Relaxed structures from a DFT study of these cases:
- the reaction HfBr* + F* + HBr(g) → HfBr2* + HF(g) at a top Hf atom (originally bonded to already come out onto the surface, 6.3 Å from its site, and has 6 F) on fluorinated monoclinic HfO2(-111), with 18.3 F per nm²
- the reaction HfBr2* + 2 F* → Hf vacancy + HfF2Br2(g) at a top Hf atom (originally bonded to already come out onto the surface, 6.3 Å from its site, and has 6 F) on fluorinated monoclinic HfO2(-111), with 18.3 F per nm²
- the reaction Hf* + 4 F* → Hf vacancy + HfF4(g) at a top Hf atom (originally bonded to already come out onto the surface, 6.3 Å from its site, and has 6 F) on fluorinated monoclinic HfO2(-111), with 18.3 F per nm²
- the reaction Hf* + 4 F* + 2 HBr(g) → Hf vacancy + HfF2Br2(g) + 2 HF(g) at a top Hf atom (originally bonded to already come out onto the surface, 6.3 Å from its site, and has 6 F) on fluorinated monoclinic HfO2(-111), with 18.3 F per nm²
- the reaction HfBr* + F* + SiBr4(g) → HfBr2* + SiFBr3(g) at a top Hf atom (originally bonded to already come out onto the surface, 6.3 Å from its site, and has 6 F) on fluorinated monoclinic HfO2(-111), with 18.3 F per nm²
- the reaction Hf* + 4 F* + 2 SiBr4(g) → Hf vacancy + HfF2Br2(g) + 2 SiFBr3(g) at a top Hf atom (originally bonded to already come out onto the surface, 6.3 Å from its site, and has 6 F) on fluorinated monoclinic HfO2(-111), with 18.3 F per nm²
- a top Hf atom (originally bonded to already come out onto the surface, 6.3 Å from its site, and has 6 F) carrying 1 Br (the surface has 1 F fewer) on fluorinated monoclinic HfO2(-111), with 18.3 F per nm²
- a top Hf atom (originally bonded to already come out onto the surface, 6.3 Å from its site, and has 6 F) carrying 2 Br (the surface has 2 F fewer) on fluorinated monoclinic HfO2(-111), with 18.3 F per nm²

They can include metastable forms and reference structures, such as a clean host or a free molecule. Learned potentials proposed many of the starting structures, and made any amorphous part.

A slab (Br2F46Hf36O48), relaxed in r2SCAN+rVV10 with the first 48 atoms held:
132
Lattice="11.8704 0 0 -4.9449 11.0328 0 0 0 30" pbc="T T F"
F 9.338 1.95 6.002
F 3.736 5.632 6
F -1.868 9.308 6
F 6.496 1.331 6.55
F 0.893 5.012 6.549
F 7.156 8.689 6.55
F 2.478 2.904 6.79
F 8.741 6.584 6.793
F 3.136 10.257 6.793
F -0.059 2.375 6.91
F 6.208 6.051 6.912
F 0.603 9.726 6.913
F 7.902 3.656 7.112
F 2.297 7.333 7.113
F -3.308 11.009 7.113
F 10.588 0.273 7.436
F 4.982 3.952 7.436
F -0.624 7.63 7.437
O 4.238 0.622 7.831
Hf 9.644 2.478 7.787
O -1.368 4.301 7.831
Hf 4.039 6.155 7.787
O 4.898 7.978 7.832
Hf -1.566 9.832 7.787
Hf 6.326 0.195 8.047
Hf 0.721 3.875 8.045
Hf 6.986 7.552 8.046
Hf 3.796 2.488 8.232
Hf -1.809 6.166 8.234
Hf 4.457 9.844 8.233
F 8.348 0.873 8.5
F 2.743 4.551 8.499
F -2.862 8.229 8.502
Hf 0.484 0.349 8.714
Hf 6.749 4.027 8.713
Hf 1.143 7.705 8.713
F 1.806 2.053 8.871
O 5.873 2.157 8.941
F 8.072 5.729 8.873
O 0.267 5.835 8.941
F 2.467 9.407 8.875
O 6.533 9.512 8.942
O -0.677 2.062 9.205
O 5.588 5.74 9.205
O -0.017 9.419 9.206
O 8.494 3.226 9.455
O 2.889 6.904 9.455
O -2.716 10.583 9.456
O 3.804 2.925 10.193
O -1.798 6.592 10.17
O 4.479 10.285 10.161
O 6.603 0.246 10.502
O 0.971 3.826 10.475
O 7.301 7.533 10.486
O 0.2 0.244 10.808
O 6.5 3.941 10.808
O 0.859 7.637 10.804
Hf 5.431 2.018 11.144
Hf -0.063 5.641 11.072
Hf 6.185 9.301 11.073
O 4.187 0.426 11.239
O 4.899 7.759 11.194
Hf -0.282 2.305 11.299
O -1.405 4.092 11.263
Hf 5.967 5.979 11.292
Hf 0.378 9.688 11.309
Hf 8.554 3.498 11.464
Hf 2.918 7.15 11.526
Hf -2.686 10.813 11.509
O 9.622 1.694 11.598
O 4.058 5.365 11.57
O -1.55 9.019 11.593
Hf 8.344 0.09 11.672
Hf -2.834 7.461 11.723
Hf 2.739 3.829 11.786
O 1.733 1.814 12.001
O 2.401 9.24 11.972
O 8.031 5.51 12.057
O 1.668 5.601 12.134
O -3.959 9.228 12.323
O 7.25 1.96 12.364
O 5.088 10.179 12.595
O 4.521 2.896 12.745
O -1.171 6.432 12.655
O -0.237 2.717 13.38
O 5.966 6.161 13.39
O 0.493 10.131 13.352
O 3.499 7.642 13.512
O -2.292 11.002 13.571
O 8.862 3.662 13.726
F 0.161 0.119 13.811
O 2.373 3.534 13.812
F 0.754 7.605 13.816
O -3.178 7.299 13.898
O 3.087 11.017 13.882
Hf 1.569 1.734 14.096
Hf 7.735 5.487 14.133
Hf 2.173 9.094 14.118
F 6.395 3.749 14.279
F 6.231 8.607 14.315
Hf 7.724 1.981 14.397
Hf -1.074 7.009 14.547
Hf 5.162 10.648 14.511
F 0.171 5.034 14.656
Hf -3.608 9.332 14.704
Hf 4.258 3.545 14.777
F 5.851 1.303 14.864
O 9.707 1.519 14.897
O -1.525 8.9 14.924
Hf -1.238 3.349 15.029
Hf 4.807 7.062 14.979
Hf -0.659 10.734 15.025
F 3.429 1.689 15.184
O 3.716 5.414 15.189
F -2.214 5.425 15.311
F 3.958 9.288 15.42
F 0.312 2.072 15.681
F 6.652 6.038 15.723
F 2.404 7.459 15.727
F 1.129 9.732 15.726
F -2.998 10.928 15.809
F 6.465 10.299 15.965
F 0.074 6.875 16.242
F 2.439 3.663 16.305
Hf 1.799 5.553 16.275
F 8.135 8.264 16.263
F 5.094 3.281 16.465
Br 8.166 3.179 16.728
F 4.9 7.466 16.83
F -0.611 10.991 16.9
Br -0.382 4.2 17.475
F 2.321 5.921 18.008

A slab (Br2F46Hf36O48), relaxed in r2SCAN+rVV10 with the first 48 atoms held:
132
Lattice="11.8704 0 0 -4.9449 11.0328 0 0 0 30" pbc="T T F"
F 9.338 1.95 6.002
F 3.736 5.632 6
F -1.868 9.308 6
F 6.496 1.331 6.55
F 0.893 5.012 6.549
F 7.156 8.689 6.55
F 2.478 2.904 6.79
F 8.741 6.584 6.793
F 3.136 10.257 6.793
F -0.059 2.375 6.91
F 6.208 6.051 6.912
F 0.603 9.726 6.913
F 7.902 3.656 7.112
F 2.297 7.333 7.113
F -3.308 11.009 7.113
F 10.588 0.273 7.436
F 4.982 3.952 7.436
F -0.624 7.63 7.437
O 4.238 0.622 7.831
Hf 9.644 2.478 7.787
O -1.368 4.301 7.831
Hf 4.039 6.155 7.787
O 4.898 7.978 7.832
Hf -1.566 9.832 7.787
Hf 6.326 0.195 8.047
Hf 0.721 3.875 8.045
Hf 6.986 7.552 8.046
Hf 3.796 2.488 8.232
Hf -1.809 6.166 8.234
Hf 4.457 9.844 8.233
F 8.348 0.873 8.5
F 2.743 4.551 8.499
F -2.862 8.229 8.502
Hf 0.484 0.349 8.714
Hf 6.749 4.027 8.713
Hf 1.143 7.705 8.713
F 1.806 2.053 8.871
O 5.873 2.157 8.941
F 8.072 5.729 8.873
O 0.267 5.835 8.941
F 2.467 9.407 8.875
O 6.533 9.512 8.942
O -0.677 2.062 9.205
O 5.588 5.74 9.205
O -0.017 9.419 9.206
O 8.494 3.226 9.455
O 2.889 6.904 9.455
O -2.716 10.583 9.456
O 3.813 2.932 10.183
O -1.777 6.605 10.164
O 4.47 10.279 10.169
O 6.597 0.22 10.487
O 1.017 3.857 10.521
O 7.282 7.56 10.466
O 0.225 0.257 10.809
O 6.479 3.933 10.831
O 0.876 7.617 10.816
Hf 5.482 1.996 11.131
Hf -0.066 5.641 11.106
Hf 6.15 9.323 11.069
O 4.883 7.768 11.193
O 4.202 0.409 11.263
Hf -0.291 2.307 11.31
O -1.39 4.105 11.261
Hf 5.995 5.996 11.327
Hf 0.383 9.667 11.294
O 9.605 1.689 11.526
Hf 8.539 3.504 11.502
Hf 2.942 7.151 11.521
Hf -2.667 10.84 11.475
O 4.067 5.352 11.596
O -1.572 9.05 11.611
Hf 8.344 0.126 11.709
Hf -2.855 7.44 11.687
Hf 2.768 3.8 11.766
O 1.84 1.805 12.025
O 8.04 5.553 12.014
O 2.415 9.231 11.984
O 1.681 5.602 12.307
O -3.979 9.27 12.307
O 7.217 1.893 12.373
O -1.176 6.53 12.614
O 5.133 10.212 12.638
O 4.374 2.755 12.705
O -0.254 2.434 13.291
O 0.488 10.054 13.347
O 6.061 6.38 13.372
O 3.459 7.583 13.525
O 8.696 3.663 13.556
O -2.4 10.956 13.778
F 6.192 3.883 13.944
O -3.213 7.299 13.882
F 0.828 7.487 13.925
O 3.09 11.026 13.901
O 2.307 3.633 13.965
Hf 1.349 1.83 14.091
Hf 2.192 9.106 14.106
F 0.167 0 14.217
Hf 7.726 5.382 14.2
F -0.053 5.004 14.276
Hf -3.465 9.263 14.428
Hf 7.828 2.131 14.527
Hf -1.158 6.86 14.567
Hf 5.062 10.691 14.579
F 5.726 1.418 14.739
Hf 4.347 3.359 14.704
F 6.264 8.757 14.669
O 3.906 5.29 14.916
Hf 1.797 5.55 14.942
O -1.473 8.836 14.908
O 9.721 1.583 14.984
Hf 4.85 7.06 15.012
Hf -0.621 10.723 14.98
F 3.272 1.67 15.308
F 3.917 9.23 15.419
F -2.458 5.627 15.47
F 7.687 3.762 15.742
F 6.653 6.136 15.743
F 2.533 7.288 15.742
F 1.14 9.758 15.728
F 0.468 1.903 15.983
F 0.171 6.549 16.074
F -3.679 9.693 16.26
F 1.79 4.42 16.448
F 5.075 3.267 16.457
F 5.798 10.829 16.496
F -0.909 10.788 16.843
F -1.435 3.715 16.903
F 4.893 7.411 16.877
Hf 10.487 1.845 17.019
Br 7.896 1.217 17.273
Br 11.192 1.472 19.346

A slab (Br2F46Hf36O48), relaxed in r2SCAN+rVV10 with the first 48 atoms held:
132
Lattice="11.8704 0 0 -4.9449 11.0328 0 0 0 30" pbc="T T F"
F 9.338 1.95 6.002
F 3.736 5.632 6
F -1.868 9.308 6
F 6.496 1.331 6.55
F 0.893 5.012 6.549
F 7.156 8.689 6.55
F 2.478 2.904 6.79
F 8.741 6.584 6.793
F 3.136 10.257 6.793
F -0.059 2.375 6.91
F 6.208 6.051 6.912
F 0.603 9.726 6.913
F 7.902 3.656 7.112
F 2.297 7.333 7.113
F -3.308 11.009 7.113
F 10.588 0.273 7.436
F 4.982 3.952 7.436
F -0.624 7.63 7.437
O 4.238 0.622 7.831
Hf 9.644 2.478 7.787
O -1.368 4.301 7.831
Hf 4.039 6.155 7.787
O 4.898 7.978 7.832
Hf -1.566 9.832 7.787
Hf 6.326 0.195 8.047
Hf 0.721 3.875 8.045
Hf 6.986 7.552 8.046
Hf 3.796 2.488 8.232
Hf -1.809 6.166 8.234
Hf 4.457 9.844 8.233
F 8.348 0.873 8.5
F 2.743 4.551 8.499
F -2.862 8.229 8.502
Hf 0.484 0.349 8.714
Hf 6.749 4.027 8.713
Hf 1.143 7.705 8.713
F 1.806 2.053 8.871
O 5.873 2.157 8.941
F 8.072 5.729 8.873
O 0.267 5.835 8.941
F 2.467 9.407 8.875
O 6.533 9.512 8.942
O -0.677 2.062 9.205
O 5.588 5.74 9.205
O -0.017 9.419 9.206
O 8.494 3.226 9.455
O 2.889 6.904 9.455
O -2.716 10.583 9.456
O 3.805 2.945 10.166
O -1.792 6.587 10.167
O 4.491 10.297 10.168
O 0.963 3.84 10.444
O 6.599 0.206 10.455
O 7.288 7.574 10.481
O 0.217 0.258 10.809
O 6.481 3.932 10.806
O 0.865 7.626 10.809
Hf 5.503 1.974 11.072
Hf -0.094 5.643 11.085
Hf 6.169 9.309 11.083
O 4.203 0.425 11.23
Hf -0.304 2.301 11.235
O 4.864 7.771 11.151
Hf 5.975 5.998 11.334
Hf 0.367 9.671 11.29
O -1.394 4.081 11.38
Hf 2.928 7.149 11.51
Hf -2.676 10.868 11.518
O 9.629 1.696 11.583
Hf 8.502 3.484 11.57
O 4.069 5.349 11.636
O -1.583 9.067 11.557
Hf 8.34 0.124 11.692
Hf 2.711 3.807 11.716
Hf -2.843 7.49 11.696
O 1.725 1.872 12.044
O 8.044 5.56 11.989
O 2.419 9.227 11.961
O 1.66 5.579 12.187
O 7.211 1.88 12.315
O -3.967 9.297 12.365
O 4.326 2.74 12.628
O -1.134 6.548 12.617
O 5.14 10.204 12.638
F -0.233 2.455 13.314
O 6.108 6.66 13.337
O 0.44 9.973 13.346
F 6.08 4.254 13.437
O 3.415 7.534 13.545
O 2.65 0.011 13.646
O 8.488 3.677 13.705
O -3.138 7.329 13.828
O 3.083 10.993 13.843
O 2.365 3.661 13.932
F 0.895 7.378 14.016
Hf 7.726 5.515 14.09
Hf 2.154 9.097 14.071
Hf 1.528 1.792 14.241
F 0.196 0.037 14.297
F 0.013 4.955 14.304
F 5.61 1.291 14.425
Hf 4.544 3.349 14.468
Hf -1.114 6.834 14.576
Hf -3.444 9.27 14.593
Hf 5.05 10.617 14.562
Hf 7.773 1.967 14.695
F 6.229 8.839 14.684
O 9.797 1.498 14.844
O -1.424 8.787 14.938
O 4.01 5.192 14.988
Hf 4.849 7.035 14.994
Hf 1.858 5.445 15.09
Hf -0.652 10.677 15.073
F 3.384 1.864 15.356
F -2.458 5.57 15.419
F 3.84 9.208 15.413
F 6.276 3.222 15.613
F 6.561 5.847 15.677
F 1.078 9.552 15.713
O 0.46 2.321 15.785
F 2.68 7.119 15.871
F -2.742 10.723 15.939
F 0.182 6.448 16.133
F 8.088 8.335 16.221
F 7.597 0.877 16.281
F 8.799 3.153 16.28
Hf 10.619 2.267 16.638
F 1.936 4.439 16.656
F 4.637 0.224 16.843
F 5.123 7.545 16.807
Br 5.776 10.818 17.302
Br -0.912 3.535 18.736

A slab (Br2F46Hf36O48), relaxed in r2SCAN+rVV10 with the first 48 atoms held:
132
Lattice="11.8704 0 0 -4.9449 11.0328 0 0 0 30" pbc="T T F"
F 9.338 1.95 6.002
F 3.736 5.632 6
F -1.868 9.308 6
F 6.496 1.331 6.55
F 0.893 5.012 6.549
F 7.156 8.689 6.55
F 2.478 2.904 6.79
F 8.741 6.584 6.793
F 3.136 10.257 6.793
F -0.059 2.375 6.91
F 6.208 6.051 6.912
F 0.603 9.726 6.913
F 7.902 3.656 7.112
F 2.297 7.333 7.113
F -3.308 11.009 7.113
F 10.588 0.273 7.436
F 4.982 3.952 7.436
F -0.624 7.63 7.437
O 4.238 0.622 7.831
Hf 9.644 2.478 7.787
O -1.368 4.301 7.831
Hf 4.039 6.155 7.787
O 4.898 7.978 7.832
Hf -1.566 9.832 7.787
Hf 6.326 0.195 8.047
Hf 0.721 3.875 8.045
Hf 6.986 7.552 8.046
Hf 3.796 2.488 8.232
Hf -1.809 6.166 8.234
Hf 4.457 9.844 8.233
F 8.348 0.873 8.5
F 2.743 4.551 8.499
F -2.862 8.229 8.502
Hf 0.484 0.349 8.714
Hf 6.749 4.027 8.713
Hf 1.143 7.705 8.713
F 1.806 2.053 8.871
O 5.873 2.157 8.941
F 8.072 5.729 8.873
O 0.267 5.835 8.941
F 2.467 9.407 8.875
O 6.533 9.512 8.942
O -0.677 2.062 9.205
O 5.588 5.74 9.205
O -0.017 9.419 9.206
O 8.494 3.226 9.455
O 2.889 6.904 9.455
O -2.716 10.583 9.456
O 3.81 2.927 10.177
O -1.778 6.609 10.178
O 4.483 10.282 10.166
O 6.586 0.197 10.478
O 1.002 3.887 10.479
O 7.291 7.57 10.501
O 0.221 0.248 10.779
O 6.475 3.939 10.824
O 0.875 7.613 10.819
Hf 5.479 1.989 11.128
Hf -0.133 5.63 11.107
Hf 6.2 9.32 11.075
O -1.436 4.073 11.165
O 4.883 7.777 11.222
O 4.183 0.438 11.299
Hf -0.31 2.29 11.279
Hf 5.984 5.992 11.302
Hf 0.354 9.678 11.321
Hf 8.518 3.5 11.519
Hf 2.949 7.181 11.454
O 9.619 1.686 11.595
O 4.025 5.38 11.552
O -1.577 9.067 11.597
Hf -2.702 10.871 11.562
Hf 8.329 0.107 11.681
Hf 2.765 3.767 11.724
Hf -2.812 7.464 11.75
O 1.767 1.894 12
O 8.035 5.561 11.977
O 2.428 9.201 12.001
O 7.202 1.878 12.339
O 1.669 5.614 12.327
O -3.988 9.281 12.382
O 5.063 10.099 12.622
O 4.466 2.911 12.684
O -1.146 6.425 12.68
F 0.02 3.29 13.119
F -0.272 0.922 13.181
O 6.003 6.246 13.365
O 0.497 10.1 13.354
O 8.602 3.681 13.58
O 3.302 7.369 13.598
O 2.425 0.051 13.705
O 3.103 11.003 13.839
O -3.198 7.281 13.858
O 2.384 3.682 13.966
F 0.789 7.503 13.973
Hf 7.763 5.439 14.099
Hf 2.143 9.161 14.11
Hf 1.301 1.879 14.176
Hf 2.103 5.753 14.368
F 5.469 1.403 14.512
Hf 7.729 1.979 14.532
F 6.382 3.736 14.527
F 6.234 8.697 14.536
Hf 5.18 10.709 14.476
Hf -3.43 9.256 14.639
Hf -1.175 6.895 14.74
O -1.431 8.86 14.655
O 9.719 1.562 14.806
Hf 4.349 3.288 14.755
F 0.235 5.261 14.919
O 3.992 5.257 15.022
Hf 4.93 7.043 15.071
Hf -0.692 10.729 15.137
F -4.717 10.861 15.155
F 3.974 9.175 15.283
F 3.088 1.747 15.358
F 9.406 5.479 15.429
O 0.254 2.456 15.712
F 6.655 6.015 15.727
F 1.047 9.585 15.722
F 2.405 7.109 15.837
F 8.534 3.233 16.149
F -2.502 10.458 16.116
F 7.342 1.038 16.158
F 8.126 8.246 16.233
F -0.47 7.148 16.491
Hf 10.412 2.472 16.595
F 4.9 3.167 16.567
F 4.692 0.296 16.863
F 4.962 7.454 16.908
Br 10.229 0.106 17.513
Br -1.067 4.036 18.467

A slab (Br2F46Hf36O48), relaxed in r2SCAN+rVV10 with the first 48 atoms held:
132
Lattice="11.8704 0 0 -4.9449 11.0328 0 0 0 30" pbc="T T F"
F 9.338 1.95 6.002
F 3.736 5.632 6
F -1.868 9.308 6
F 6.496 1.331 6.55
F 0.893 5.012 6.549
F 7.156 8.689 6.55
F 2.478 2.904 6.79
F 8.741 6.584 6.793
F 3.136 10.257 6.793
F -0.059 2.375 6.91
F 6.208 6.051 6.912
F 0.603 9.726 6.913
F 7.902 3.656 7.112
F 2.297 7.333 7.113
F -3.308 11.009 7.113
F 10.588 0.273 7.436
F 4.982 3.952 7.436
F -0.624 7.63 7.437
O 4.238 0.622 7.831
Hf 9.644 2.478 7.787
O -1.368 4.301 7.831
Hf 4.039 6.155 7.787
O 4.898 7.978 7.832
Hf -1.566 9.832 7.787
Hf 6.326 0.195 8.047
Hf 0.721 3.875 8.045
Hf 6.986 7.552 8.046
Hf 3.796 2.488 8.232
Hf -1.809 6.166 8.234
Hf 4.457 9.844 8.233
F 8.348 0.873 8.5
F 2.743 4.551 8.499
F -2.862 8.229 8.502
Hf 0.484 0.349 8.714
Hf 6.749 4.027 8.713
Hf 1.143 7.705 8.713
F 1.806 2.053 8.871
O 5.873 2.157 8.941
F 8.072 5.729 8.873
O 0.267 5.835 8.941
F 2.467 9.407 8.875
O 6.533 9.512 8.942
O -0.677 2.062 9.205
O 5.588 5.74 9.205
O -0.017 9.419 9.206
O 8.494 3.226 9.455
O 2.889 6.904 9.455
O -2.716 10.583 9.456
O 3.781 2.905 10.195
O -1.79 6.573 10.17
O 4.48 10.293 10.165
O 6.58 0.203 10.482
O 0.998 3.835 10.5
O 7.28 7.559 10.477
O 0.224 0.265 10.799
O 6.478 3.939 10.814
O 0.87 7.623 10.813
Hf 5.458 2.006 11.122
Hf -0.066 5.637 11.104
Hf 6.14 9.319 11.078
Hf -0.273 2.304 11.244
O 4.876 7.77 11.199
O 4.195 0.417 11.314
O -1.375 4.085 11.316
Hf 5.972 5.987 11.293
Hf 0.382 9.666 11.288
Hf 8.541 3.496 11.519
O 4.049 5.347 11.548
Hf 2.926 7.126 11.511
Hf -2.672 10.852 11.49
O 9.647 1.694 11.572
O -1.587 9.051 11.56
Hf 8.354 0.125 11.708
Hf -2.843 7.446 11.696
Hf 2.768 3.795 11.842
O 8.014 5.535 12.008
O 2.441 9.227 11.974
O 1.748 1.826 12.091
O 1.669 5.586 12.233
O 7.223 1.907 12.281
O -3.973 9.279 12.298
O -1.154 6.539 12.632
O 5.134 10.219 12.639
O 4.448 2.841 12.72
F -0.276 2.503 13.327
O 0.466 9.936 13.338
O 5.951 6.28 13.354
O 3.437 7.51 13.529
O 8.712 3.653 13.619
O -3.243 7.302 13.834
O -2.327 10.899 13.751
O 8.048 0.024 13.877
O 2.339 3.663 14.017
Hf 7.66 5.362 14.118
F 0.876 7.438 14.056
Hf 2.213 9.104 14.067
Hf 1.417 1.711 14.249
F -0.004 4.998 14.329
O 0.238 0.02 14.383
Hf 7.683 2.095 14.448
F 6.211 8.684 14.448
Hf -3.525 9.281 14.39
O 6.419 3.755 14.518
F 5.641 1.279 14.625
Hf -1.176 6.821 14.6
Hf 5.207 10.714 14.6
Hf 4.47 3.349 14.806
F 9.747 1.607 14.871
O -1.534 8.786 14.942
Hf 4.836 7.045 14.979
Hf -0.613 10.644 14.995
O 3.965 5.265 15.087
Hf 1.823 5.466 15.147
F 3.285 1.598 15.251
F 3.936 9.203 15.299
F 9.351 5.538 15.431
F 6.664 6.175 15.717
F 1.179 9.758 15.721
F 0.649 2.304 15.868
F 2.686 7.214 15.867
F 0.133 6.522 16.148
F 7.629 1.868 16.326
F -3.992 9.003 16.309
F 4.802 3.029 16.643
F 5.662 10.434 16.563
F 1.865 4.513 16.733
F 5.285 7.841 16.821
F -1.085 10.664 16.822
Hf 6.511 9.139 18.079
Br 0.954 0.034 18.822
Br 7.701 7.169 19.003
F 5.01 9.312 19.178

A slab (Br2F46Hf36O48), relaxed in r2SCAN+rVV10 with the first 48 atoms held:
132
Lattice="11.8704 0 0 -4.9449 11.0328 0 0 0 30" pbc="T T F"
F 9.338 1.95 6.002
F 3.736 5.632 6
F -1.868 9.308 6
F 6.496 1.331 6.55
F 0.893 5.012 6.549
F 7.156 8.689 6.55
F 2.478 2.904 6.79
F 8.741 6.584 6.793
F 3.136 10.257 6.793
F -0.059 2.375 6.91
F 6.208 6.051 6.912
F 0.603 9.726 6.913
F 7.902 3.656 7.112
F 2.297 7.333 7.113
F -3.308 11.009 7.113
F 10.588 0.273 7.436
F 4.982 3.952 7.436
F -0.624 7.63 7.437
O 4.238 0.622 7.831
Hf 9.644 2.478 7.787
O -1.368 4.301 7.831
Hf 4.039 6.155 7.787
O 4.898 7.978 7.832
Hf -1.566 9.832 7.787
Hf 6.326 0.195 8.047
Hf 0.721 3.875 8.045
Hf 6.986 7.552 8.046
Hf 3.796 2.488 8.232
Hf -1.809 6.166 8.234
Hf 4.457 9.844 8.233
F 8.348 0.873 8.5
F 2.743 4.551 8.499
F -2.862 8.229 8.502
Hf 0.484 0.349 8.714
Hf 6.749 4.027 8.713
Hf 1.143 7.705 8.713
F 1.806 2.053 8.871
O 5.873 2.157 8.941
F 8.072 5.729 8.873
O 0.267 5.835 8.941
F 2.467 9.407 8.875
O 6.533 9.512 8.942
O -0.677 2.062 9.205
O 5.588 5.74 9.205
O -0.017 9.419 9.206
O 8.494 3.226 9.455
O 2.889 6.904 9.455
O -2.716 10.583 9.456
O 3.786 2.921 10.193
O -1.797 6.572 10.172
O 4.476 10.284 10.173
O 6.59 0.202 10.476
O 0.994 3.838 10.495
O 7.283 7.562 10.487
O 0.217 0.259 10.803
O 6.482 3.942 10.816
O 0.873 7.627 10.808
Hf 5.457 2.003 11.117
Hf -0.072 5.638 11.093
Hf 6.156 9.319 11.093
Hf -0.275 2.303 11.248
O 4.875 7.774 11.203
O 4.194 0.419 11.265
O -1.374 4.08 11.326
Hf 5.974 5.991 11.29
Hf 0.369 9.672 11.266
Hf 8.54 3.496 11.522
Hf 2.923 7.133 11.514
O -1.58 9.042 11.536
Hf -2.684 10.843 11.491
O 9.641 1.691 11.577
O 4.049 5.357 11.563
Hf 8.352 0.12 11.713
Hf -2.85 7.463 11.725
Hf 2.763 3.797 11.836
O 8.016 5.539 12.021
O 2.396 9.238 12.016
O 1.744 1.839 12.077
O 1.668 5.591 12.228
O 7.219 1.902 12.287
O -3.967 9.269 12.339
O -1.161 6.523 12.624
O 5.127 10.219 12.646
O 4.449 2.834 12.717
F -0.267 2.463 13.34
O 0.421 9.995 13.342
O 5.958 6.283 13.353
O 3.441 7.559 13.528
O 8.718 3.648 13.624
O -2.275 10.902 13.598
O 8.037 0.016 13.894
O -3.223 7.314 13.878
O 2.343 3.653 14.015
F 0.864 7.452 14.029
Hf 7.668 5.368 14.125
Hf 2.188 9.11 14.104
Hf 1.445 1.678 14.241
F 0.004 4.971 14.312
O 0.257 0.003 14.377
Hf 7.691 2.09 14.452
O 6.428 3.752 14.512
F 6.202 8.692 14.453
Hf -3.486 9.307 14.539
Hf -1.173 6.772 14.584
Hf 5.22 10.697 14.6
F 5.653 1.259 14.664
Hf 4.484 3.367 14.785
F 9.752 1.587 14.892
Hf 4.836 7.047 14.949
O -1.429 8.734 14.909
Hf -0.678 10.633 14.896
O 3.95 5.277 15.07
F 3.35 1.603 15.206
Hf 1.819 5.44 15.157
F 3.909 9.229 15.336
F 9.349 5.508 15.448
F 6.645 6.148 15.719
F 2.633 7.235 15.829
F 1.05 9.792 15.762
F 0.704 2.293 15.866
F -2.482 10.58 16.009
F 0.141 6.484 16.141
F 7.633 1.894 16.337
F 7.772 8.662 16.351
F 4.781 3.037 16.634
F 5.75 10.374 16.553
F 1.892 4.503 16.751
F 5.195 7.758 16.823
Hf 6.421 9.006 18.099
F 7.164 7.42 18.767
Br -3.877 10.698 19.002
Br 4.419 9.374 19.505
